Relaxed surfaces of Cd2Pt3Ge (R-3m)

Miller indices refer to the conventional cell with roughly a = 5.6 Å, c = 11.6 Å. A slab's termination, or an adsorbate's site, needn't be the most stable one. Unless it was free, the lattice is the bulk crystal's, which may come from another functional.

A (0001) slab (8 Cd, 4 Ge and 12 Pt atoms), relaxed in RPBE with the first 6 atoms held:
24
Lattice="5.6306 0 0 0 9.7526 0 0 0 22.2776" pbc="T T F"
Cd 2.815 1.625 10.627
Cd 0 6.502 10.627
Ge 0 3.251 11.139
Ge 2.815 8.127 11.139
Cd 0 0 11.651
Cd 2.815 4.876 11.651
Ge 0 9.714 7.248
Cd 2.815 2.104 7.812
Cd 0 6.403 7.846
Pt 0 1.775 8.968
Pt 1.422 4.191 9.248
Pt 4.209 4.191 9.248
Pt 2.815 6.578 9.217
Pt 1.439 9.052 9.19
Pt 4.191 9.052 9.19
Pt 1.393 7.187 13.029
Pt 4.237 7.187 13.029
Pt 1.376 2.326 13.088
Pt 4.254 2.326 13.088
Pt 0 4.8 13.061
Pt 2.815 9.603 13.309
Cd 2.815 4.975 14.432
Cd 0 9.274 14.465
Ge 2.815 1.664 15.029

A (0001) slab with H added as an adsorbate (8 Cd, 4 Ge, 1 H and 12 Pt atoms), relaxed in RPBE with the first 15 atoms held:
25
Lattice="5.6306 0 0 0 9.7526 0 0 0 22.2776" pbc="T T F"
Ge 0 9.714 5.998
Cd 2.815 2.104 6.562
Cd 0 6.403 6.596
Pt 0 1.775 7.718
Pt 1.439 9.052 7.94
Pt 4.191 9.052 7.94
Pt 1.422 4.191 7.998
Pt 4.209 4.191 7.998
Pt 2.815 6.578 7.967
Cd 2.815 1.625 9.377
Cd 0 6.502 9.377
Ge 0 3.251 9.889
Ge 2.815 8.127 9.889
Cd 0 0 10.401
Cd 2.815 4.876 10.401
Pt 1.294 7.296 11.827
Pt 4.441 2.211 11.879
Pt 1.557 2.607 11.872
Pt 5.499 4.814 11.875
Pt 4.099 7.287 11.901
Pt 2.67 9.718 11.955
H 5.518 6.455 12.728
Cd 2.664 5.046 13.199
Cd 5.549 9.481 13.23
Ge 2.886 1.686 13.781

A (0001) slab with H added as an adsorbate (8 Cd, 4 Ge, 1 H and 12 Pt atoms), relaxed in RPBE with the first 15 atoms held:
25
Lattice="5.6306 0 0 0 9.7526 0 0 0 22.2776" pbc="T T F"
Ge 0 9.714 5.998
Cd 2.815 2.104 6.562
Cd 0 6.403 6.596
Pt 0 1.775 7.718
Pt 1.439 9.052 7.94
Pt 4.191 9.052 7.94
Pt 1.422 4.191 7.998
Pt 4.209 4.191 7.998
Pt 2.815 6.578 7.967
Cd 2.815 1.625 9.377
Cd 0 6.502 9.377
Ge 0 3.251 9.889
Ge 2.815 8.127 9.889
Cd 0 0 10.401
Cd 2.815 4.876 10.401
Pt 1.369 2.289 11.829
Pt 4.262 2.289 11.829
Pt 0 4.798 11.808
Pt 1.377 7.187 11.844
Pt 4.254 7.187 11.844
Pt 2.815 9.641 12.203
H 2.815 7.932 12.818
Cd 2.815 4.833 13.194
Cd 0 9.41 13.212
Ge 2.815 1.841 13.847

A (0001) slab with H added as an adsorbate (8 Cd, 4 Ge, 1 H and 12 Pt atoms), relaxed in RPBE with the first 15 atoms held:
25
Lattice="5.6306 0 0 0 9.7526 0 0 0 22.2776" pbc="T T F"
Ge 0 9.714 5.998
Cd 2.815 2.104 6.562
Cd 0 6.403 6.596
Pt 0 1.775 7.718
Pt 1.439 9.052 7.94
Pt 4.191 9.052 7.94
Pt 1.422 4.191 7.998
Pt 4.209 4.191 7.998
Pt 2.815 6.578 7.967
Cd 2.815 1.625 9.377
Cd 0 6.502 9.377
Ge 0 3.251 9.889
Ge 2.815 8.127 9.889
Cd 0 0 10.401
Cd 2.815 4.876 10.401
Pt 4.025 2.601 11.811
Pt 1.527 7.236 11.822
Pt 4.392 7.33 11.751
Pt 0.076 4.901 11.882
Pt 2.908 9.71 11.935
Pt 1.157 2.193 11.951
H 0.824 3.66 12.86
Cd 3.128 5.239 13.224
Cd 0.103 9.393 13.231
Ge 2.825 1.654 13.788

A (0001) slab with CH3 added as an adsorbate (1 C, 8 Cd, 4 Ge, 3 H and 12 Pt atoms), relaxed in RPBE with the first 15 atoms held:
28
Lattice="5.6306 0 0 0 9.7526 0 0 0 22.2776" pbc="T T F"
Ge 0 9.714 5.998
Cd 2.815 2.104 6.562
Cd 0 6.403 6.596
Pt 0 1.775 7.718
Pt 1.439 9.052 7.94
Pt 4.191 9.052 7.94
Pt 1.422 4.191 7.998
Pt 4.209 4.191 7.998
Pt 2.815 6.578 7.967
Cd 2.815 1.625 9.377
Cd 0 6.502 9.377
Ge 0 3.251 9.889
Ge 2.815 8.127 9.889
Cd 0 0 10.401
Cd 2.815 4.876 10.401
Pt 0.137 4.862 11.796
Pt 1.526 7.229 11.82
Pt 4.384 7.253 11.768
Pt 1.182 2.167 11.856
Pt 4.074 2.642 11.899
Pt 2.993 9.645 12.067
Cd 3.028 5.114 13.183
Cd 0.127 9.357 13.209
Ge 2.734 1.691 13.699
C 2.775 1.752 15.703
H 3.743 2.153 16.03
H 2.639 0.735 16.094
H 1.964 2.401 16.059

A (0001) slab with CH3 added as an adsorbate (1 C, 8 Cd, 4 Ge, 3 H and 12 Pt atoms), relaxed in RPBE with the first 15 atoms held:
28
Lattice="5.6306 0 0 0 9.7526 0 0 0 22.2776" pbc="T T F"
Ge 0 9.714 5.998
Cd 2.815 2.104 6.562
Cd 0 6.403 6.596
Pt 0 1.775 7.718
Pt 1.439 9.052 7.94
Pt 4.191 9.052 7.94
Pt 1.422 4.191 7.998
Pt 4.209 4.191 7.998
Pt 2.815 6.578 7.967
Cd 2.815 1.625 9.377
Cd 0 6.502 9.377
Ge 0 3.251 9.889
Ge 2.815 8.127 9.889
Cd 0 0 10.401
Cd 2.815 4.876 10.401
Pt 4.306 2.318 11.824
Pt 1.433 2.434 11.83
Pt 5.597 4.832 11.815
Pt 1.373 7.21 11.751
Pt 4.215 7.215 11.761
Pt 2.784 9.656 11.907
Cd 2.78 5.036 13.19
Cd 5.62 8.982 13.524
Ge 2.838 1.617 13.701
C 5.626 9.31 15.698
H 0.02 0.632 15.912
H 0.884 8.823 16.12
H 4.716 8.864 16.12

A (0001) slab (8 Cd, 4 Ge and 12 Pt atoms), relaxed in RPBE with the first 15 atoms held:
24
Lattice="5.6306 0 0 0 9.7526 0 0 0 22.2776" pbc="T T F"
Ge 0 9.714 5.998
Cd 2.815 2.104 6.562
Cd 0 6.403 6.596
Pt 0 1.775 7.718
Pt 1.439 9.052 7.94
Pt 4.191 9.052 7.94
Pt 1.422 4.191 7.998
Pt 4.209 4.191 7.998
Pt 2.815 6.578 7.967
Cd 2.815 1.625 9.377
Cd 0 6.502 9.377
Ge 0 3.251 9.889
Ge 2.815 8.127 9.889
Cd 0 0 10.401
Cd 2.815 4.876 10.401
Pt 0.105 4.853 11.792
Pt 1.485 7.246 11.812
Pt 4.338 7.249 11.773
Pt 1.203 2.211 11.867
Pt 4.085 2.587 11.861
Pt 2.95 9.676 11.989
Cd 2.928 5.079 13.18
Cd 0.095 9.377 13.212
Ge 2.762 1.668 13.764
